Relaxed structures: Hf2Zr2C3O

One point defect at a time was put into Hf2Zr2C3O: C vacancy (next to 6 Hf); Hf vacancy. The perfect cell has 32 atoms. Its lattice was held, and the atoms relaxed.

A neutral C vacancy (next to 6 Hf) in Hf2Zr2C3O (R-3m), 32-atom cell, relaxed in r2SCAN:
{"group": "R-3m", "cell": {"a": 6.589, "c": 32.162}, "sites": [["C", "6c", 0, 0, 0.2505], ["C", "9e", 0, 0.5, 0], ["C", "18h", 0.0008, 0.5004, 0.7507], ["Hf", "6c", 0, 0, 0.3732], ["Hf", "18h", 0.0104, 0.5052, 0.3754], ["O", "3b", 0, 0, 0.5], ["O", "9d", 0, 0.5, 0.5], ["Zr", "6c", 0, 0, 0.1203], ["Zr", "18h", 0.0014, 0.5007, 0.1218]]}

A neutral C vacancy (next to 6 Hf) in Hf2Zr2C3O (R-3m), 32-atom cell, relaxed in PBEsol:
{"group": "R-3m", "cell": {"a": 6.544, "c": 31.86}, "sites": [["C", "6c", 0, 0, 0.2504], ["C", "9e", 0, 0.5, 0], ["C", "18h", 0.0009, 0.5005, 0.7506], ["Hf", "6c", 0, 0, 0.3736], ["Hf", "18h", 0.0099, 0.5049, 0.3755], ["O", "3b", 0, 0, 0.5], ["O", "9d", 0, 0.5, 0.5], ["Zr", "6c", 0, 0, 0.1209], ["Zr", "18h", 0.0013, 0.5007, 0.1224]]}

A neutral Hf vacancy in Hf2Zr2C3O (R-3m), 32-atom cell, relaxed in r2SCAN:
{"group": "R3m", "cell": {"a": 6.589, "c": 32.162}, "sites": [["C", "3a", 0, 0, 0.2505], ["C", "3a", 0, 0, 0.4994], ["C", "3a", 0, 0, 0.7498], ["C", "9b", 0.0004, 0.5002, 0.2518], ["C", "9b", 0.0124, 0.5062, 0.5017], ["C", "9b", 0.1724, 0.3449, 0.0796], ["Hf", "3a", 0, 0, 0.8738], ["Hf", "9b", 0.008, 0.504, 0.8719], ["Hf", "9b", 0.1678, 0.3357, 0.4608], ["O", "3a", 0, 0, 0.0006], ["O", "9b", 0.1687, 0.3375, 0.3319], ["Zr", "3a", 0, 0, 0.3783], ["Zr", "3a", 0, 0, 0.6205], ["Zr", "9b", 0.167, 0.334, 0.9546], ["Zr", "9b", 0.1708, 0.3417, 0.7147]]}

A neutral Hf vacancy in Hf2Zr2C3O (R-3m), 32-atom cell, relaxed in PBEsol:
{"group": "R3m", "cell": {"a": 6.544, "c": 31.86}, "sites": [["C", "3a", 0, 0, 0.2499], ["C", "3a", 0, 0, 0.7505], ["C", "3a", 0, 0, 0.9995], ["C", "9b", 0.0001, 0.5001, 0.7514], ["C", "9b", 0.0106, 0.5053, 0.0014], ["C", "9b", 0.172, 0.344, 0.5801], ["Hf", "3a", 0, 0, 0.3741], ["Hf", "9b", 0.0069, 0.5034, 0.3722], ["Hf", "9b", 0.1676, 0.3352, 0.9604], ["O", "3a", 0, 0, 0.5006], ["O", "9b", 0.169, 0.3379, 0.8321], ["Zr", "3a", 0, 0, 0.1209], ["Zr", "3a", 0, 0, 0.878], ["Zr", "9b", 0.167, 0.3341, 0.455], ["Zr", "9b", 0.1706, 0.3412, 0.2142]]}
